Relaxed point defects in Al2Mo3O12 (Pbcn)

Each is one defect in a periodic cell, named by the atoms that it adds and removes. Nearby atoms may have rearranged, and its site needn't be the most stable one. Unless it was free, the lattice is the bulk crystal's, which may come from another functional.

One O vacancy (Al16Mo24O95), relaxed in r2SCAN:
135
Lattice="0 9.0472 9.1299 0 0 -18.2598 -12.5396 -18.0943 -9.1299" pbc="T T T"
O -9.311 -11.856 -22.712
O -12.206 -16.382 -22.158
O -11.721 -12.395 -21.759
Mo -6.279 -8.81 -20.517
O -7.523 -9.826 -19.788
O -11.372 -14.366 -19.726
O -4.506 -5.36 -19.143
Al -11.014 -15.829 -18.585
O -3.199 -2.939 -18.285
O -9.548 -10.739 -18.199
Al -4.743 -6.781 -17.93
O -6.536 -6.16 -17.679
O -12.319 -10.586 -17.547
O -10.715 -8.219 -17.413
O -7.222 -10.133 -17.153
Mo -8.074 -5.489 -17.191
O -11.738 -14.852 -17.142
Mo -10.726 -9.959 -17.149
O -4.155 -5.659 -16.509
O -2.19 -1.263 -16.453
Mo -12.5 -13.79 -15.969
O -8.36 -6.003 -15.515
O -10.403 -10.267 -15.44
O -11.265 -12.769 -15.228
Mo -4.451 -5.452 -14.785
O -5.441 -1.272 -14.804
Mo -1.809 -0.929 -14.765
O -4.452 -3.724 -14.463
O -1.674 0.816 -14.536
O -6.029 -6.131 -14.365
Al -11.034 -11.32 -14.008
Al -7.748 -6.72 -13.927
O -9.392 -7.546 -13.698
O -3.048 -1.59 -13.706
O -9.305 -11.863 -13.566
Al -1.474 2.279 -13.368
Al -4.756 -2.251 -13.348
O -12.242 -16.383 -12.997
O -6.518 -2.932 -12.997
O -10.866 -9.859 -12.815
O -8.113 -5.322 -12.823
O -7.035 -7.891 -12.698
O -11.736 -12.4 -12.637
Mo -10.683 -8.12 -12.628
Mo -8.094 -3.566 -12.566
O -5.119 -0.794 -12.217
O -1.231 3.723 -12.146
O -4.118 -3.225 -11.864
O -2.102 1.234 -11.926
Mo -6.289 -8.842 -11.402
Mo -0.012 4.758 -11.401
O -10.324 -7.754 -10.943
O -8.384 -3.269 -10.86
O -11.394 -14.388 -10.614
O -7.498 -9.878 -10.64
O -5.535 -7.803 -10.205
Mo -4.473 -3.551 -10.169
Mo -1.797 0.93 -10.215
O -5.412 1.148 -10.16
O -0.783 5.818 -10.231
O -4.619 -5.294 -9.959
O -1.813 -0.81 -9.959
O -0.204 1.56 -9.818
O -5.991 -2.766 -9.745
Al -11.045 -15.835 -9.447
Al -7.781 -2.2 -9.397
O -3.002 1.691 -9.18
O -9.326 -6.091 -9.081
O -3.191 -2.929 -9.142
O -9.48 -10.75 -9.017
Al -4.799 -6.766 -8.804
Al -1.506 6.798 -8.791
O -12.285 -10.607 -8.445
O -6.554 -6.176 -8.396
O -10.677 -8.234 -8.318
O -7.98 -3.684 -8.239
O -11.733 -14.829 -8.013
Mo -10.703 -9.968 -8.024
Mo -8.095 -5.427 -8.012
O -1.136 5.341 -7.642
O -5.037 0.954 -7.506
O -4.134 -5.742 -7.355
O -2.162 -1.247 -7.344
Mo -6.131 -0.29 -6.886
Mo -12.5 -13.78 -6.834
O -10.412 -10.25 -6.307
O -8.455 -5.785 -6.324
O -11.262 -12.764 -6.089
O -7.402 -8.241 -6.023
Mo -4.442 -5.433 -5.646
Mo -1.813 -0.925 -5.648
O -0.793 3.36 -5.615
O -5.558 -1.216 -5.504
O -4.458 -3.692 -5.382
O -1.655 0.815 -5.422
O -0.272 7.355 -5.257
O -6.021 -6.086 -5.234
Al -11.052 -11.306 -4.877
Al -7.761 -6.777 -4.868
O -3.211 2.822 -4.675
O -3.071 -1.571 -4.603
O -9.451 -7.482 -4.499
Al -4.764 -2.258 -4.201
Al -1.48 2.272 -4.245
O -6.5 -2.969 -3.791
O -10.874 -9.859 -3.692
O -8.107 -5.334 -3.721
Mo -10.72 -8.118 -3.463
O -7.038 -7.735 -3.42
Mo -8.095 -3.602 -3.422
O -5.055 -0.834 -2.959
O -1.263 3.724 -3.025
O -4.066 -3.271 -2.767
O -2.114 1.215 -2.812
Mo -0.029 4.745 -2.284
O -10.377 -7.797 -1.766
O -8.416 -3.334 -1.705
Mo -4.436 -3.612 -1.079
Mo -1.835 0.934 -1.094
O -0.788 5.799 -1.102
O -1.843 -0.801 -0.809
O -5.995 -2.906 -0.66
O -0.259 1.584 -0.659
Al -7.753 -2.291 -0.281
O -3.083 1.705 -0.118
O -9.336 -6.107 0.017
Al -1.491 6.799 0.331
O -7.981 -3.731 0.938
O -7.068 -1.199 1.084
O -5.031 0.805 1.512
O -1.135 5.35 1.496
Mo -6.234 -0.226 2.288
O -0.795 3.36 3.513
O -0.287 7.341 3.877
O -3.208 2.857 4.49
